Relaxed crystal structures

Bi2PdHfSe6 (P4/mmm), relaxed in r2SCAN+rVV10:
{"group": "P4/mmm", "cell": {"a": 3.968, "c": 16.663}, "sites": [["Bi", "2g", 0, 0, 0.1909], ["Pd", "1c", 0.5, 0.5, 0], ["Hf", "1b", 0, 0, 0.5], ["Se", "1a", 0, 0, 0], ["Se", "1d", 0.5, 0.5, 0.5], ["Se", "2g", 0, 0, 0.3483], ["Se", "2h", 0.5, 0.5, 0.147]]}

Bi2PdHfSe6 (P-3m1), relaxed in r2SCAN+rVV10:
{"group": "P-3m1", "cell": {"a": 3.932, "c": 19.282}, "sites": [["Pd", "1a", 0, 0, 0], ["Se", "2d", "1/3", "2/3", 0.0692], ["Bi", "2d", "2/3", "1/3", 0.1767], ["Se", "2c", 0, 0, 0.2629], ["Se", "2d", "1/3", "2/3", 0.4233], ["Hf", "1b", 0, 0, 0.5]]}

PdSe (R-3m), relaxed in r2SCAN+rVV10:
{"group": "R-3m", "cell": {"a": 3.758, "c": 18.965}, "sites": [["Pd", "6c", 0, 0, 0.374], ["Se", "6c", 0, 0, 0.0998]]}

Bi2PdHfSe6 (P-1), relaxed in r2SCAN+rVV10:
{"group": "P-1", "cell": {"a": 7.362, "b": 7.362, "c": 45.726, "alpha": 92.97, "beta": 88.03, "gamma": 120.05}, "sites": [["Pd", "2i", 0.1654, 0.3383, 0.0177], ["Pd", "2i", 0.6655, 0.3383, 0.0177], ["Pd", "2i", 0.1654, 0.8384, 0.0177], ["Pd", "2i", 0.6655, 0.8384, 0.0177], ["Se", "2i", -0.0029, 0.0123, 0.0432], ["Se", "2i", 0.4972, 0.0123, 0.0432], ["Se", "2i", -0.0029, 0.5122, 0.0432], ["Se", "2i", 0.4972, 0.5122, 0.0432], ["Se", "2i", 0.3261, 0.1974, 0.1067], ["Se", "2i", 0.8259, 0.1973, 0.1067], ["Se", "2i", 0.3263, 0.6972, 0.1066], ["Se", "2i", 0.8257, 0.6964, 0.1067], ["Hf", "2i", 0.1573, 0.3745, 0.1416], ["Hf", "2i", 0.6563, 0.3734, 0.1416], ["Hf", "2i", 0.1568, 0.8737, 0.1416], ["Hf", "2i", 0.6573, 0.8736, 0.1416], ["Se", "2i", -0.0109, 0.0515, 0.1761], ["Se", "2i", 0.4875, 0.0486, 0.1763], ["Se", "2i", -0.0133, 0.5503, 0.1763], ["Se", "2i", 0.488, 0.5506, 0.1766], ["Se", "2i", 0.8464, -0.0765, 0.2494], ["Se", "2i", 0.1879, 0.5955, 0.2491], ["Se", "2i", 0.5174, 0.2654, 0.2491], ["Bi", "2i", 0.1833, -0.0628, 0.2815], ["Bi", "2i", 0.5129, 0.6024, 0.2821], ["Bi", "2i", 0.8483, 0.2728, 0.2815], ["Se", "2i", 0.5036, -0.0486, 0.3232], ["Se", "2i", 0.8473, 0.6069, 0.3231], ["Se", "2i", 0.1829, 0.2871, 0.3234], ["Bi", "2i", 0.1753, 0.6253, 0.3597], ["Bi", "2i", 0.5077, 0.2918, 0.3597], ["Se", "2i", 0.1816, -0.0299, 0.3961], ["Se", "2i", 0.4993, 0.6293, 0.3963], ["Se", "2i", 0.8401, 0.3117, 0.3962], ["Bi", "2i", 0.5021, -0.0188, 0.4377], ["Bi", "2i", 0.8362, 0.6464, 0.4377], ["Bi", "2i", 0.1719, 0.3169, 0.4377], ["Se", "2i", 0.8344, -0.0088, 0.4703], ["Se", "2i", 0.1682, 0.6575, 0.4703], ["Se", "2i", 0.5017, 0.3247, 0.4703]]}

Bi2Pd4Se7 (C2/m), no spin, relaxed in r2SCAN+rVV10:
{"group": "C2/m", "cell": {"a": 7.468, "b": 12.478, "c": 14.653, "beta": 97.54}, "sites": [["Pd", "2a", 0, 0, 0], ["Pd", "2b", 0, 0.5, 0], ["Pd", "8j", 0.2719, 0.2522, 0.1167], ["Pd", "4i", 0.0923, 0, 0.26], ["Se", "8j", 0.0309, 0.124, 0.127], ["Se", "8j", 0.5191, 0.1236, 0.1284], ["Se", "8j", 0.132, 0.141, 0.3858], ["Se", "4i", 0.6254, 0, 0.403], ["Bi", "8j", 0.7673, 0.1645, 0.3132]]}

PdHfSe3 (P-3m1), no spin, relaxed in r2SCAN+rVV10:
{"group": "P-3m1", "cell": {"a": 3.736, "c": 17.972}, "sites": [["Pd", "1a", 0, 0, 0], ["Se", "2d", "1/3", "2/3", 0.0894], ["Hf", "2c", 0, 0, 0.1783], ["Se", "2d", "2/3", "1/3", 0.2653], ["Se", "2d", "1/3", "2/3", 0.4282], ["Pd", "1b", 0, 0, 0.5]]}

Bi2PdHfSe6 (P21), relaxed in r2SCAN+rVV10:
{"group": "P2_1", "cell": {"a": 4.019, "b": 13.917, "c": 9.248, "beta": 84.93}, "sites": [["Hf", "2a", 0.2418, 0.047, 0.8546], ["Pd", "2a", 0.7198, 0.9654, 0.5859], ["Se", "2a", 0.2009, 0.2153, 0.0144], ["Se", "2a", 0.6755, 0.8163, 0.4474], ["Se", "2a", 0.2676, 0.8833, 0.7438], ["Se", "2a", 0.7551, 0.124, 0.7094], ["Se", "2a", 0.3048, 0.491, 0.9527], ["Se", "2a", 0.8786, 0.5356, 0.6127], ["Bi", "2a", 0.312, 0.6571, 0.7861], ["Bi", "2a", 0.7847, 0.3626, 0.75]]}

Bi2PdHfSe6 (C2/m), relaxed in r2SCAN+rVV10:
{"group": "C2/m", "cell": {"a": 7.02, "b": 12.247, "c": 7.14, "beta": 117.76}, "sites": [["Hf", "2a", 0, 0, 0], ["Pd", "2d", 0.5, 0, 0.5], ["Bi", "4g", 0, 0.3445, 0], ["Se", "8j", 0.2733, 0.1484, 0.2581], ["Se", "4i", 0.7988, 0, 0.2483]]}

Bi2PdHfSe6 (P3), relaxed in r2SCAN+rVV10:
{"group": "P3", "cell": {"a": 7.355, "c": 45.683}, "sites": [["Se", "1a", 0, 0, 0], ["Se", "3d", 0.4983, -0.0013, 0.0018], ["Pd", "1b", "1/3", "2/3", 0.0278], ["Pd", "3d", 0.3292, 0.1657, 0.0264], ["Pd", "1c", "2/3", "1/3", 0.0602], ["Pd", "3d", 0.1624, 0.3276, 0.0627], ["Se", "1a", 0, 0, 0.0901], ["Se", "3d", 0.5034, 0.0028, 0.0873], ["Bi", "1c", "2/3", "1/3", 0.1425], ["Se", "3d", 0.9912, 0.3305, 0.1705], ["Bi", "3d", 0.6663, 0.0028, 0.2112], ["Se", "1a", 0, 0, 0.2437], ["Se", "1b", "1/3", "2/3", 0.244], ["Se", "1c", "2/3", "1/3", 0.2442], ["Se", "3d", 0.333, -0.0002, 0.3023], ["Bi", "3d", 0.6667, 0.0001, 0.335], ["Se", "1a", 0, 0, 0.3767], ["Se", "1b", "1/3", "2/3", 0.3767], ["Se", "1c", "2/3", "1/3", 0.3767], ["Bi", "3d", 0.3333, -0.0001, 0.4179], ["Se", "3d", 0.6666, -0.0001, 0.4509], ["Se", "1a", 0, 0, 0.51], ["Se", "1b", "1/3", "2/3", 0.5101], ["Se", "1c", "2/3", "1/3", 0.5101], ["Bi", "3d", 0.3333, 0, 0.5428], ["Se", "3d", 0.6644, 0.0003, 0.5845], ["Bi", "1a", 0, 0, 0.6254], ["Bi", "1b", "1/3", "2/3", 0.6258], ["Bi", "1c", "2/3", "1/3", 0.6259], ["Se", "3d", 0.3293, -0.0005, 0.6585], ["Se", "1a", 0, 0, 0.7312], ["Se", "3d", 0.5012, -0.0001, 0.7316], ["Hf", "1b", "1/3", "2/3", 0.7662], ["Hf", "3d", 0.3331, 0.1661, 0.7662], ["Se", "1c", "2/3", "1/3", 0.801], ["Se", "3d", 0.1667, 0.333, 0.8011], ["Se", "1a", 0, 0, 0.8685], ["Se", "3d", 0.5001, 0.0002, 0.8684], ["Hf", "1b", "1/3", "2/3", 0.903], ["Hf", "3d", 0.3334, 0.1667, 0.9031], ["Se", "1c", "2/3", "1/3", 0.9381], ["Se", "3d", 0.1668, 0.3336, 0.938]]}

Bi2PdHfSe6 (P21/c), relaxed in r2SCAN+rVV10:
{"group": "P2_1/c", "cell": {"a": 8.039, "b": 13.784, "c": 9.38, "beta": 92.24}, "sites": [["Hf", "4e", 0.1431, 0.0413, 0.1378], ["Pd", "4e", 0.6431, 0.0449, 0.1449], ["Se", "4e", 0.1327, 0.21, 0.2821], ["Se", "4e", 0.6286, 0.1968, 0.2849], ["Se", "4e", 0.0852, 0.8763, 0.0214], ["Se", "4e", 0.599, 0.8942, 0.0014], ["Se", "4e", 0.3513, 0.9691, 0.347], ["Se", "4e", 0.8795, 0.9827, 0.3159], ["Bi", "4e", 0.1178, 0.6431, 0.0144], ["Bi", "4e", 0.621, 0.6529, 0.0297]]}

Bi2PdHfSe6 (P1), relaxed in r2SCAN+rVV10:
{"group": "P1", "cell": {"a": 3.994, "b": 7.725, "c": 8.89, "alpha": 93.6, "beta": 86.77, "gamma": 78.38}, "sites": [["Hf", "1a", 0.195, 0.094, 0.848], ["Pd", "1a", 0.7952, 0.9179, 0.597], ["Se", "1a", 1.0582, 0.3915, 1.0556], ["Se", "1a", 0.8435, 0.6429, 0.4214], ["Se", "1a", 0.3863, 0.7763, 0.7463], ["Se", "1a", 0.6457, 0.2368, 0.7091], ["Se", "1a", 0.7112, 0.9847, 0.0458], ["Se", "1a", 0.1546, 0.0419, 0.405], ["Bi", "1a", 0.6342, 0.2649, 0.2571], ["Bi", "1a", 0.3244, 0.738, 0.2193]]}

Bi2PdHfSe6 (P-1), relaxed in r2SCAN+rVV10:
{"group": "P-1", "cell": {"a": 7.363, "b": 7.359, "c": 46.491, "alpha": 92.1, "beta": 86.5, "gamma": 119.98}, "sites": [["Pd", "2i", 0.1645, 0.3401, 0.0169], ["Pd", "2i", 0.6603, 0.3341, 0.0188], ["Pd", "2i", 0.1629, 0.8313, 0.0169], ["Pd", "2i", 0.6542, 0.8312, 0.017], ["Se", "2i", -0.015, 0.0021, 0.0398], ["Se", "2i", 0.4825, 0.0004, 0.0434], ["Se", "2i", -0.0136, 0.5027, 0.0433], ["Se", "2i", 0.484, 0.5029, 0.0435], ["Se", "2i", 0.9654, 0.005, 0.1093], ["Se", "2i", 0.2986, 0.6716, 0.1082], ["Se", "2i", 0.6318, 0.3381, 0.1087], ["Bi", "2i", 0.2904, 0.0055, 0.1408], ["Bi", "2i", 0.6165, 0.6691, 0.1408], ["Bi", "2i", 0.954, 0.344, 0.1408], ["Se", "2i", 0.5967, 0.0085, 0.1817], ["Se", "2i", 0.9392, 0.667, 0.1816], ["Se", "2i", 0.2814, 0.3514, 0.1817], ["Bi", "2i", 0.2588, 0.676, 0.2177], ["Bi", "2i", 0.5931, 0.343, 0.2177], ["Se", "2i", 0.2566, 0.0147, 0.2536], ["Se", "2i", 0.5691, 0.6702, 0.2537], ["Se", "2i", 0.9132, 0.3498, 0.2533], ["Bi", "2i", 0.563, 0.0145, 0.2946], ["Bi", "2i", 0.8987, 0.6794, 0.294], ["Bi", "2i", 0.2336, 0.3499, 0.2946], ["Se", "2i", 0.8864, 0.0114, 0.3262], ["Se", "2i", 0.2169, 0.6835, 0.3265], ["Se", "2i", 0.5573, 0.3534, 0.3265], ["Se", "2i", 0.3685, 0.1597, 0.3983], ["Se", "2i", 0.8697, 0.1627, 0.3985], ["Se", "2i", 0.371, 0.6614, 0.3983], ["Se", "2i", 0.87, 0.6616, 0.398], ["Hf", "2i", 0.0237, -0.0036, 0.4325], ["Hf", "2i", 0.5242, -0.0035, 0.4326], ["Hf", "2i", 0.0244, 0.4972, 0.4325], ["Hf", "2i", 0.5244, 0.4962, 0.4325], ["Se", "2i", 0.1789, 0.3318, 0.4667], ["Se", "2i", 0.6788, 0.332, 0.4668], ["Se", "2i", 0.1784, 0.8318, 0.4668], ["Se", "2i", 0.6783, 0.8309, 0.4668]]}

Bi2PdHfSe6 (P21/m), relaxed in r2SCAN+rVV10:
{"group": "P2_1/m", "cell": {"a": 11.324, "b": 3.878, "c": 11.8, "beta": 101.25}, "sites": [["Bi", "2e", 0.094, 0.25, 0.1428], ["Bi", "2e", 0.8134, 0.25, 0.5051], ["Pd", "2e", 0.4666, 0.25, 0.8604], ["Hf", "2e", 0.4707, 0.25, 0.3192], ["Se", "2e", 0.0343, 0.25, 0.3743], ["Se", "2e", 0.0821, 0.25, 0.8892], ["Se", "2e", 0.3919, 0.25, 0.0881], ["Se", "2e", 0.4012, 0.25, 0.5405], ["Se", "2e", 0.6634, 0.25, 0.2217], ["Se", "2e", 0.7076, 0.25, 0.7026]]}
